Relaxed structures: NbTa on amorphous ZrO2

The learned potential PET-MAD made the oxide and the electrode by melting and quenching. DFT then relaxed the atoms toward forces of 0.1 eV/Å.

A periodic stack of oxide and electrode (Nb34O84Ta33Zr42), relaxed in r2SCAN:
193
Lattice="10.5 0 0 0 10.5 0 0 0 26.2746" pbc="T T T"
Zr 3.125 2.689 0.056
Zr 0.916 6.099 0.141
Zr 9.111 9.534 0.621
Zr 9.898 2.495 0.813
O 7.893 7.74 0.793
Zr 6.507 1.3 1.049
O 0.252 4.438 1.05
O 3.143 0.718 1.093
O 0.028 7.934 1.063
O 4.952 2.883 1.21
O 4.763 8.256 1.233
O 10.444 0.497 1.432
O 7.706 2.994 1.477
O 7.389 10.027 1.711
O 4.557 5.74 1.839
Zr 6.42 4.563 1.875
O 2.368 2.975 2.033
O 1.876 6.215 2.087
O 2.4 8.936 2.126
Zr 6.773 8.156 2.39
Zr 1.711 0.327 2.558
O 7.32 6.134 2.824
Zr 3.72 7.343 2.841
O 10.173 2.789 2.895
O 5.649 1.104 2.973
Zr 0.634 7.761 2.972
Zr 1.116 4.351 3.081
Zr 4.017 2.587 3.297
O 10.265 5.99 3.537
O 5.562 3.97 3.653
O 8.431 8.368 3.653
O 0.481 9.645 3.812
O 5.37 7.754 3.9
O 2.777 1.081 4.025
O 8.306 0.852 4.063
O 2.805 4.115 4.301
O 2.275 7.424 4.307
Zr 8.559 6.4 4.508
Zr 9.201 2.739 4.703
O 8.027 4.461 4.776
Zr 6.365 0.75 4.863
O 0.385 3.894 5.085
Zr 9.35 9.885 5.093
O 4.814 2.123 5.328
O 4.923 9.929 5.472
O 10.058 7.808 5.617
O 10.211 1.21 5.724
Zr 5.962 3.976 5.704
O 7.333 2.349 5.883
O 7.446 9.7 6.019
Zr 1.655 7.786 6.197
Zr 2.054 4.084 6.299
O 7.627 6.799 6.352
Zr 3.637 0.641 6.512
Zr 5.854 8.258 6.477
O 4.125 4.468 6.656
O 3.82 7.545 6.749
O 2.292 2.155 6.844
O 2.183 9.641 6.914
O 1.384 5.934 6.965
Ta 9.996 1.379 7.673
Nb 9.063 7.71 7.728
Ta 7.524 2.44 7.882
Ta 7.143 5.509 8.066
Ta 4.471 5.989 8.064
Nb 7.935 10.072 8.175
Nb 4.992 3.204 8.533
Nb 0.703 9.618 8.511
Ta 3.443 8.682 8.579
Nb 1.884 2.128 8.91
Ta 0.977 6.606 8.895
Ta 5.294 0.378 9.146
Ta 6.298 8.082 9.464
Ta 10.022 3.674 9.581
Ta 2.652 4.443 9.854
Nb 8.658 6.022 10.228
Ta 9.166 8.7 10.447
Ta 2.671 0.175 10.485
Nb 9.875 0.883 10.506
Nb 7.1 3.019 10.556
Nb 5.634 5.255 10.693
Ta 3.471 6.87 10.687
Nb 4.148 2.355 11.145
Ta 1.318 8.455 11.107
Ta 7.083 0.23 11.409
Nb 0.687 5.526 11.554
Nb 4.591 9.096 11.807
Nb 1.306 2.589 11.858
Nb 7.381 7.87 12.217
Ta 9.188 2.792 12.415
Ta 3.332 4.837 12.575
Nb 8.056 5.239 12.821
Ta 5.831 3.56 13.08
Nb 9.444 10.196 13.151
Nb 2.019 10.295 13.165
Nb 10.123 7.211 13.288
Nb 5.376 6.786 13.526
Ta 4.829 0.776 13.589
Ta 2.261 7.251 13.639
Nb 2.868 2.607 14.015
Ta 0.94 4.487 14.242
Ta 6.74 9.485 14.226
Nb 7.483 1.858 14.501
Ta 3.984 8.867 14.949
Ta 0.213 1.638 14.96
Nb 9 4.36 15.217
Nb 8.502 7.57 15.241
Ta 0.72 9.198 15.406
Ta 6.519 4.977 15.495
Ta 3.557 5.583 15.476
Ta 4.871 2.755 15.717
Nb 2.942 0.617 16.007
Nb 8.822 0.125 16.251
Nb 0.613 6.203 16.383
Ta 5.843 0.12 16.503
Nb 5.67 7.423 16.617
Ta 2.113 3.247 16.772
Nb 2.468 8.136 17.28
Ta 7.129 2.649 17.365
Nb 9.924 3.177 17.499
Ta 8.202 5.961 17.541
Ta 0.881 0.53 17.82
Nb 4.754 4.742 17.77
Nb 10.087 8.371 17.906
Nb 7.42 8.785 18.017
Nb 4.302 1.861 18.315
Nb 8.914 0.591 18.933
O 6.006 3.224 18.955
O 8.189 5.455 19.55
Zr 1.628 2.981 19.649
O 10.097 3.522 19.689
O 4.705 5.488 19.708
O 5.151 0.47 19.752
Zr 10.388 5.741 19.772
O 1.286 0.761 19.885
O 10.426 7.737 19.916
Zr 6.496 6.628 20.043
O 1.797 5.201 20.147
O 6.94 8.628 20.052
O 2.579 8.657 20.254
O 7.762 1.747 20.426
O 3.367 2.15 20.502
Zr 3.376 0.04 20.726
Zr 4.855 3.576 20.711
Zr 3.214 6.645 20.686
Zr 0.524 9.48 20.749
Zr 8.317 3.678 20.816
Zr 6.726 0.045 20.935
O 9.027 10.053 21.067
O 5.049 7.371 21.302
O 6.546 4.696 21.499
O 9.693 5.192 21.74
O 3.655 4.692 21.896
O 4.941 10.147 22.213
O 1.953 0.011 22.348
O 5.504 2.462 22.341
O 2.925 7.164 22.65
O 0.144 8.463 22.672
O 8.541 3.14 22.755
Zr 8.792 9.288 23.036
O 7.252 0.315 23.129
O 7.245 7.945 23.106
Zr 5.061 7.943 23.244
O 1.338 3.257 23.403
Zr 6.019 4.195 23.593
O 9.919 0.553 23.7
Zr 2.729 4.715 23.687
Zr 9.723 4.769 23.759
Zr 5.11 1.117 23.914
O 7.677 5.309 23.936
Zr 1.332 1.151 24.028
O 4.739 5.819 24.021
Zr 1.769 8.226 23.95
Zr 8.371 1.774 24.228
O 1.122 5.979 24.188
O 3.72 9.108 24.195
O 4.165 3.305 24.434
O 3.269 1.087 24.791
O 6.519 2.485 24.765
O 8.862 8.847 25.025
O 9.438 3.262 25.163
Zr 7.668 6.997 25.185
O 5.714 7.769 25.198
O 1.459 9.803 25.199
O 9.552 6.112 25.4
O 2.64 7.487 25.839
O 5.428 0.281 25.861
O 1.177 2.15 25.932
O 2.802 4.843 25.917
O 8.436 0.995 26.187
Zr 4.501 6.35 26.155
Zr 3.506 9.603 26.221
O 6.377 5.446 26.271

A periodic stack of oxide and electrode (Nb34O84Ta33Zr42), relaxed in r2SCAN:
193
Lattice="10.5 0 0 0 10.5 0 0 0 26.3137" pbc="T T T"
O 8.104 7.187 0.029
O 7.747 9.751 0.111
Zr 6.752 5.477 0.171
Zr 1.859 3.447 0.445
O 2.761 1.416 0.654
Zr 9.141 3.249 0.848
O 0.179 4.709 1.083
O 3.167 6.587 1.209
Zr 9.208 8.786 1.17
O 0.284 2.21 1.383
O 0.265 7.226 1.419
O 5.646 1.257 1.606
Zr 2.078 8.41 1.689
O 0.558 9.731 1.704
O 8.323 5.092 1.837
O 5.747 5.103 1.894
O 3.292 3.648 1.983
O 7.701 2.656 2.108
O 8.811 0.089 2.178
Zr 3.801 1.609 2.467
O 3.319 9.955 2.482
O 8.483 7.739 2.768
Zr 3.831 5.573 2.875
Zr 10.075 5.835 2.861
Zr 0.221 0.853 2.957
Zr 7.41 0.831 3.348
Zr 7.113 4.305 3.384
O 6.165 9.605 3.441
O 1.483 5.169 3.478
O 2.653 7.63 3.496
O 1.942 1.934 3.662
O 5.145 7.092 3.669
O 9.279 1.671 4.063
Zr 4.301 8.982 4.064
O 5.146 4.228 4.229
O 9.207 4.502 4.286
O 4.38 1.051 4.43
Zr 7.303 8.14 4.374
O 10.341 7.1 4.515
O 7.047 2.549 4.61
O 0.649 10.249 4.693
O 7.226 5.953 4.875
O 8.174 9.966 4.872
Zr 1.689 3.879 5.119
O 3.302 5.654 5.152
Zr 1.732 7.039 5.274
Zr 2.305 0.788 5.516
O 2.966 9.209 5.573
Zr 5.276 5.986 5.733
Zr 5.263 2.583 5.8
O 0.477 2.525 5.873
O 5.552 8.116 5.87
Zr 8.914 2.381 5.965
O 3.159 2.792 6.106
Zr 9.187 5.846 6.063
Zr 9.832 9.501 6.136
O 0.791 5.349 6.165
O 8.438 7.827 6.198
O 0.873 8.107 6.809
O 6.848 1.726 6.931
O 5.577 4.337 6.955
O 9.459 0.78 7.142
O 8.597 4.106 7.119
Nb 2.542 9.324 7.738
Nb 5.101 8.289 7.933
Ta 3.222 1.932 8.092
Nb 7.703 7.71 8.225
Ta 5.669 0.679 8.259
Nb 6.929 3.295 8.494
Nb 0.893 0.751 8.551
Ta 0.028 7.694 8.652
Nb 4.905 5.222 8.881
Nb 8.681 5.424 9.05
Nb 8.961 10.344 9.049
Nb 2.048 4.145 9.482
Nb 2.955 7.165 9.633
Nb 3.682 10.055 10.12
Nb 6.661 9.53 10.231
Ta 4.631 2.72 10.257
Nb 9.57 3.296 10.272
Ta 1.111 9.19 10.717
Ta 7.106 1.665 10.757
Ta 8.836 7.971 10.929
Nb 0.828 6.232 10.976
Nb 5.506 7.254 11.012
Ta 2.209 1.684 11.103
Nb 6.684 4.67 11.259
Nb 9.885 0.664 11.436
Ta 3.515 4.924 11.655
Ta 4.707 0.257 12.448
Nb 0.798 3.406 12.407
Ta 9.253 5.633 12.515
Nb 3.028 7.859 12.546
Nb 8.476 2.834 12.832
Ta 7.533 0.041 13.046
Nb 5.713 2.817 13.16
Nb 10.432 8.445 13.245
Ta 7.239 7.653 13.336
Nb 2.193 10.497 13.61
Ta 1.49 5.696 13.726
Ta 3.137 2.934 13.986
Ta 10.216 0.987 14.067
Nb 4.499 5.962 14.089
Nb 7.359 4.953 14.324
Nb 4.945 8.765 14.697
Ta 9.969 3.982 14.968
Ta 5.427 0.897 15.078
Nb 2.088 7.767 15.224
Ta 9.506 6.876 15.352
Ta 7.964 2.041 15.546
Ta 7.882 9.414 15.507
Nb 5.458 3.926 15.85
Nb 1.21 2.228 16.118
Ta 2.747 4.887 16.317
Ta 6.684 6.957 16.257
Ta 0.017 9.915 16.267
Nb 2.742 9.981 16.684
Nb 3.709 1.963 17.038
Ta 8.065 4.657 17.021
Nb 4.216 7.147 17.311
Ta 0.25 5.182 17.419
Ta 5.52 9.853 17.432
Ta 1.066 7.949 17.768
Ta 6.43 2.043 17.856
Nb 8.889 7.541 17.97
Ta 8.223 10.361 18.06
Ta 9.419 2.541 18.285
Ta 4.733 4.428 18.367
Ta 1.939 3.302 18.646
O 4.694 8.562 18.923
Nb 1.002 0.776 19.051
O 1.042 5.109 19.329
O 5.982 3.187 19.63
O 8.454 8.899 19.593
O 1.707 7.591 19.742
Zr 4.215 1.806 20.041
O 8.725 3.155 20.107
O 3.475 3.854 20.056
Zr 6.396 8.787 20.13
Zr 2.777 5.879 20.245
Zr 3.032 9.211 20.151
Zr 10.455 8.644 20.484
O 2.497 0.706 20.707
O 9.715 6.528 20.748
Zr 10.251 4.428 20.776
O 10.243 0.386 20.973
O 4.77 10.11 20.979
O 4.053 7.215 21.187
O 6.907 7.128 21.305
Zr 7.033 3.268 21.373
O 7.152 10.133 21.541
O 1.625 5.229 21.806
O 1.534 9.079 21.805
O 5.39 2.045 22.102
Zr 1.426 1.35 22.343
O 8.469 4.598 22.265
O 5.798 4.595 22.375
Zr 8.866 0.175 22.529
O 0.204 3.137 22.498
Zr 8.642 6.689 22.472
Zr 5.322 6.642 22.632
O 9.543 8.595 22.596
Zr 5.592 0.052 22.828
O 8.096 2.087 22.786
O 2.785 2.82 22.835
O 5.203 8.583 23.517
O 0.039 0.463 23.657
Zr 1.716 4.446 23.66
O 2.591 0.086 23.823
O 3.879 5.476 23.799
O 10.176 5.686 23.795
Zr 1.022 8.963 23.79
Zr 4.72 3.422 23.852
O 7.152 6.847 23.859
O 2.291 7.515 23.903
Zr 9.165 3.431 23.977
O 7.244 10.271 24.068
O 5.095 1.38 24.657
O 0.402 3.295 25.073
O 3.111 3.459 25.208
Zr 6.692 8.435 25.175
O 5.998 4.027 25.293
Zr 3.339 6.806 25.426
O 10.327 8.22 25.371
Zr 3.518 0.175 25.59
O 8.299 2.141 25.605
O 8.625 4.695 25.624
O 1.709 5.536 25.567
Zr 10.176 6.201 25.793
O 5.395 6.906 25.863
O 5.284 9.774 25.981
Zr 6.677 0.945 26.093
O 2.715 8.831 26.101

A periodic stack of oxide and electrode (Nb34O84Ta33Zr42), relaxed in r2SCAN:
193
Lattice="10.5 0 0 0 10.5 0 0 0 25.9046" pbc="T T T"
Zr 4.264 0.614 0.074
O 2.638 2.129 0.111
O 5.23 2.508 0.079
O 5.221 5.379 0.125
Zr 7.211 9.329 0.126
Zr 7.401 2.092 0.209
Zr 3.524 4.12 0.218
O 9.29 3.139 0.326
O 1.21 8.195 0.548
O 0.551 0.721 0.749
O 8.495 0.439 0.776
O 9.168 8.624 0.922
O 6.016 0.259 1.117
O 2.473 5.725 1.058
O 7.52 5.988 1.198
O 2.978 10.13 1.209
O 10.338 5.747 1.665
Zr 5.505 6.634 1.716
O 1.044 3.242 1.789
O 6.712 8.349 1.933
O 7.301 3.013 2.04
O 4.132 8.033 2.015
Zr 2.088 1.426 2.193
O 3.78 3.866 2.301
O 4.137 1.312 2.445
Zr 9.452 3.639 2.384
Zr 2.099 8.494 2.413
Zr 8.847 6.995 2.454
Zr 9.651 10.318 2.479
Zr 1.954 4.903 2.927
Zr 5.1 9.806 2.854
Zr 5.521 2.714 2.97
O 1.141 10.337 3.08
O 10.379 8.291 3.195
O 9.711 1.82 3.302
O 8.482 5.093 3.398
O 5.668 5.968 3.525
O 2.082 6.805 3.641
O 6.257 0.909 3.745
O 3.37 9.566 3.89
O 8.615 9.949 4.112
O 0.215 4.178 4.153
O 2.079 1.976 4.319
O 5.982 8.945 4.523
O 8.362 7.262 4.577
O 5.39 3.224 4.844
O 2.833 4.681 4.821
Zr 6.218 7 5.13
Zr 0.098 2.282 5.311
Zr 9.138 5.242 5.346
Zr 2.369 0.019 5.379
Zr 9.936 8.618 5.366
Zr 7.029 10.471 5.367
O 0.24 0.237 5.718
Zr 3.492 3.001 5.74
O 8.656 3.169 5.797
Zr 2.336 6.455 5.832
O 0.149 6.599 5.823
O 1.749 8.552 5.831
O 4.161 0.895 5.935
O 4.371 6.976 6.02
O 7.096 5.373 6.06
O 8.503 9.586 6.597
Zr 6.563 3.454 6.779
O 6.547 1.325 6.884
O 2.018 2.078 6.948
O 4.586 3.835 7.196
Ta 4.769 0.133 7.706
Nb 9.2 3.257 7.888
Ta 4.71 7.808 7.884
Ta 2.038 8.798 7.865
Nb 10.149 10.327 7.918
Nb 1.126 3.669 8.013
Nb 10.28 6.528 7.966
Nb 7.66 6.058 8.088
Nb 7.436 8.751 8.167
Nb 2.42 0.964 8.811
Nb 4.54 5.014 8.819
Nb 7.43 1.322 8.857
Ta 2.023 6.212 9.181
Nb 0.135 1.437 10.194
Ta 7.045 4.491 10.183
Ta 5.716 10.18 10.339
Ta 4.888 2.517 10.411
Ta 9.949 4.232 10.359
Nb 6.191 7.4 10.371
Ta 3.448 8.353 10.391
Ta 0.806 8.925 10.425
Nb 8.677 9.633 10.387
Nb 2.235 3.483 10.533
Nb 9.015 6.797 10.607
Nb 7.951 1.822 11.413
Ta 4.312 5.541 11.435
Ta 2.696 0.58 11.649
Nb 1.369 5.831 11.863
Ta 7.376 9.494 12.741
Ta 5.351 1.167 12.78
Ta 6.219 3.847 12.805
Nb 10.377 10.338 12.788
Nb 7.09 6.62 12.88
Ta 0.574 2.557 13.034
Nb 9.11 4.688 12.987
Nb 9.963 7.694 12.993
Nb 4.686 8.751 12.951
Nb 3.326 3.281 13.077
Nb 2.201 8.303 13.118
Ta 4.363 5.893 14.003
Ta 7.96 1.804 14.058
Nb 2.825 0.352 14.455
Ta 1.374 5.497 14.543
Nb 5.835 10.324 15.089
Nb 5.022 2.701 15.287
Nb 8.488 9.334 15.25
Ta 10.37 0.834 15.386
Ta 9.252 6.279 15.367
Nb 6.333 7.473 15.414
Ta 6.993 4.646 15.518
Ta 9.712 3.543 15.58
Ta 0.788 8.461 15.57
Ta 1.979 2.77 15.705
Ta 3.758 8.407 16.088
Ta 3.736 5.278 16.46
Ta 7.57 1.579 16.77
Ta 4.495 0.815 17.25
Ta 0.947 5.154 17.27
Ta 1.785 10.404 17.396
Nb 8.499 7.141 17.718
Ta 6.557 9.417 17.724
Ta 9.459 9.813 17.707
Nb 0.046 2.104 17.875
Nb 5.644 3.914 17.968
Nb 8.569 4.395 18.141
Nb 2.964 2.826 18.19
Nb 5.76 6.65 18.257
O 1.476 6.055 19.027
O 9.714 8.196 19.237
O 2.005 9.613 19.266
O 4.091 0.974 19.386
Zr 4.021 9.329 19.443
O 1.199 2.985 19.451
O 7.01 3.598 19.576
O 4.275 3.7 19.648
Zr 3.366 5.549 19.551
O 6.129 9.413 19.772
O 4.356 7.331 20.018
O 9.41 4.468 20.181
Zr 10.403 6.377 20.247
Zr 0.265 9.801 20.287
Zr 5.458 2.137 20.401
O 6.554 6.258 20.431
Zr 7.751 8.358 20.379
Zr 0.179 3.029 21.174
O 0.81 0.974 21.308
Zr 7.641 4.66 21.271
O 1.021 7.982 21.325
O 0.936 4.929 21.611
O 8.867 6.764 21.625
O 8.942 9.768 21.558
O 3.669 5.462 21.731
O 3.419 9.86 21.791
O 3.881 2.279 21.853
O 6.093 3.564 21.944
O 6.266 0.888 22.005
O 8.813 2.582 21.994
Zr 5.29 6.649 22.03
O 6.631 8.412 22.31
Zr 2.484 1.058 22.543
Zr 8.379 0.775 22.857
Zr 2.04 8.257 23.001
O 1.346 2.761 23.119
Zr 2.323 4.656 23.091
O 6.902 5.801 23.068
O 4.128 7.903 23.105
Zr 5.197 9.716 23.064
Zr 8.57 7.539 23.517
Zr 5.454 2.571 23.575
O 4.128 0.925 23.927
O 1.679 10.045 23.946
O 2.096 6.46 23.998
O 3.993 3.937 24.081
O 0.097 7.971 24.094
O 9.94 1.137 24.261
O 8.565 9.497 24.272
O 6.905 0.957 24.387
O 7.116 3.51 24.576
O 9.245 5.929 24.734
O 7.101 7.513 24.973
O 5.254 9.431 25.044
O 1.425 4.356 25.107
Zr 7.233 5.43 25.196
Zr 10.437 9.736 25.259
Zr 0.551 2.478 25.421
Zr 0.7 6.361 25.663

A periodic stack of oxide and electrode (Nb34O84Ta33Zr42), relaxed in r2SCAN:
193
Lattice="10.5 0 0 0 10.5 0 0 0 25.7455" pbc="T T T"
O 6.033 4.412 0.054
Zr 7.89 5.499 0.136
O 8.614 3.427 0.18
Zr 7.375 9.012 0.159
O 8.237 0.381 0.336
Zr 4.617 6.287 0.295
Zr 6.924 2.066 0.366
Zr 4.162 10.302 0.772
O 10.485 1.791 0.888
O 3.044 5.423 1.04
O 0.431 4.327 1.177
O 8.583 7.563 1.196
O 0.171 9.577 1.391
O 2.807 1.262 1.565
O 5.351 1.477 1.74
O 0.559 7.068 1.889
O 5.85 9.356 1.875
O 8.072 4.921 2.093
O 5.474 6.646 2.119
O 7.748 2.065 2.284
Zr 9.484 3.16 2.253
O 3.151 9.312 2.309
Zr 1.651 5.438 2.436
Zr 1.308 0.234 2.584
Zr 3.971 2.401 3.053
Zr 9.553 8.051 3.095
Zr 6.753 0.402 3.208
O 8.444 9.762 3.233
Zr 4.463 8.116 3.361
O 0.064 1.677 3.491
O 2.514 3.825 3.473
Zr 6.682 5.431 3.459
O 5.066 4.139 3.643
O 3.045 6.515 3.635
O 10.453 4.342 3.747
O 8.074 6.904 4.055
O 0.492 9.481 4.137
O 2.7 1.241 4.298
O 5.265 1.524 4.353
O 5.714 9.412 4.54
O 0.097 6.989 4.718
O 7.768 1.287 4.799
O 7.689 4.212 4.796
O 5.457 6.664 4.841
Zr 9.502 0.26 5.046
Zr 1.2 3.006 4.95
O 3.207 8.884 4.982
Zr 3.833 5.23 5.106
Zr 9.331 5.471 5.391
Zr 4.134 0.105 5.529
Zr 1.48 8.145 5.828
Zr 6.699 2.643 5.943
O 8.4 9.114 5.864
O 2.834 3.749 6.03
Zr 6.723 7.919 6.037
O 0.321 1.548 6.064
O 0.127 4.155 6.279
O 2.641 6.505 6.349
O 5.359 4.252 6.569
O 7.879 6.252 6.654
O 5.508 1.097 6.913
O 5.169 8.682 7.185
Nb 1.115 0.471 7.618
Ta 9.071 9.624 7.702
Nb 9.041 2.332 7.864
Nb 3.78 3.929 8.05
Nb 0.554 4.859 8.133
Nb 6.65 5.005 8.147
Ta 3.519 9.212 8.316
Nb 6.926 0.482 8.416
Ta 3.996 1.361 8.436
Ta 2.667 6.55 8.428
Ta 9.023 6.661 8.375
Ta 5.856 7.771 9.059
Ta 0.754 8.644 9.108
Ta 1.426 2.601 9.318
Ta 9.648 0.848 9.973
Ta 6.801 2.623 10.082
Ta 9.425 3.917 10.207
Nb 4.829 5.408 10.171
Ta 8.32 8.712 10.235
Ta 5.129 10.291 10.444
Nb 2.196 0.24 10.542
Ta 7.615 6.045 10.697
Nb 10.496 6.783 10.788
Ta 1.952 4.923 10.889
Ta 3.894 2.695 10.99
Ta 3.115 7.967 10.998
Nb 0.891 2.317 12.019
Ta 5.863 7.831 12.002
Ta 0.03 9.631 12.104
Nb 7.511 10.381 12.058
Ta 8.756 2.109 12.502
Nb 6.838 4.291 12.465
Ta 4.168 5.243 12.739
Nb 9.723 4.87 12.803
Ta 5.898 1.954 12.923
Nb 4.321 10.172 12.942
Nb 1.273 6.96 13.16
Ta 8.725 7.865 13.188
Nb 3.238 2.407 13.595
Nb 1.81 10.403 13.981
Nb 3.894 7.513 14.194
Ta 6.779 6.276 14.368
Nb 2.007 4.669 14.497
Nb 6.261 9.154 14.588
Nb 0.122 2.533 14.756
Nb 8.818 0.171 14.937
Nb 7.871 3.438 15.117
Nb 9.756 5.852 15.272
Nb 0.371 8.571 15.377
Nb 5.779 1.389 15.538
Ta 4.957 4.547 15.467
Nb 3.606 9.746 15.963
Ta 2.99 2.517 16.203
Nb 8.11 8.005 16.191
Ta 2.306 6.644 16.357
Nb 0.928 0.727 16.489
Ta 5.226 7.246 16.838
Ta 0.478 4.044 17.138
Ta 7.532 5.385 17.081
Nb 6.654 10.17 17.275
Ta 8.69 1.998 17.409
Nb 5.8 3.052 17.799
Ta 9.565 9.744 17.844
Ta 10.381 6.82 17.895
Nb 3.107 4.583 18.01
Nb 1.956 8.791 17.965
Nb 4.098 0.861 18.092
O 10.052 3.075 18.715
O 5.443 7.244 18.853
O 7.909 5.899 19.068
Zr 7.384 7.909 19.149
O 7.412 2.692 19.246
O 4.925 4.223 19.516
O 5.489 10.172 19.501
Zr 0.539 1.272 19.61
O 0.438 9.68 19.666
O 2.779 0.885 19.796
O 3.003 8.372 19.78
Zr 7.421 0.686 19.854
O 0.142 6.584 19.897
Zr 0.42 4.497 20.143
Zr 3.993 6.502 20.08
Zr 6.904 4.515 20.2
O 2.585 4.938 20.159
Zr 3.423 2.914 20.431
O 8.234 9.261 20.476
O 9.32 1.402 20.844
O 1.38 2.757 20.924
Zr 1.072 8.15 20.914
Zr 3.885 9.963 20.861
O 8.893 4.436 21.165
O 5.651 6.109 21.361
O 6.567 3.296 21.859
O 7.05 0.53 21.973
O 4.16 1.211 22.049
O 2.819 7.087 21.972
O 2.151 9.634 22.056
O 0.695 5.352 22.195
O 7.892 7.274 22.275
Zr 8.464 2.335 22.425
O 3.724 3.773 22.439
O 10.255 8.057 22.399
Zr 8.625 9.344 22.531
O 4.762 8.946 22.552
Zr 9.252 5.741 22.766
Zr 2.459 5.415 23.119
Zr 6.097 7.219 23.12
O 9.279 0.583 23.432
Zr 5.658 0.429 23.46
O 9.635 3.584 23.475
Zr 5.658 3.94 23.591
Zr 2.894 2.04 23.655
O 7.346 5.211 23.664
Zr 2.797 8.653 23.781
O 6.926 9.164 23.772
O 4.574 5.831 23.93
O 7.018 2.158 24.035
O 3.534 0.101 24.447
O 1.064 1.544 24.364
O 2.064 3.861 24.424
O 1.85 6.856 24.499
O 4.635 2.393 24.56
O 9.669 5.981 24.841
O 9.204 8.817 24.806
O 1.222 9.286 24.874
Zr 0.235 3.318 25.158
Zr 10.207 0.207 25.276
O 6.587 7.092 25.254
O 5.918 0.162 25.451
O 4.087 8.247 25.509
Zr 0.196 7.651 25.687
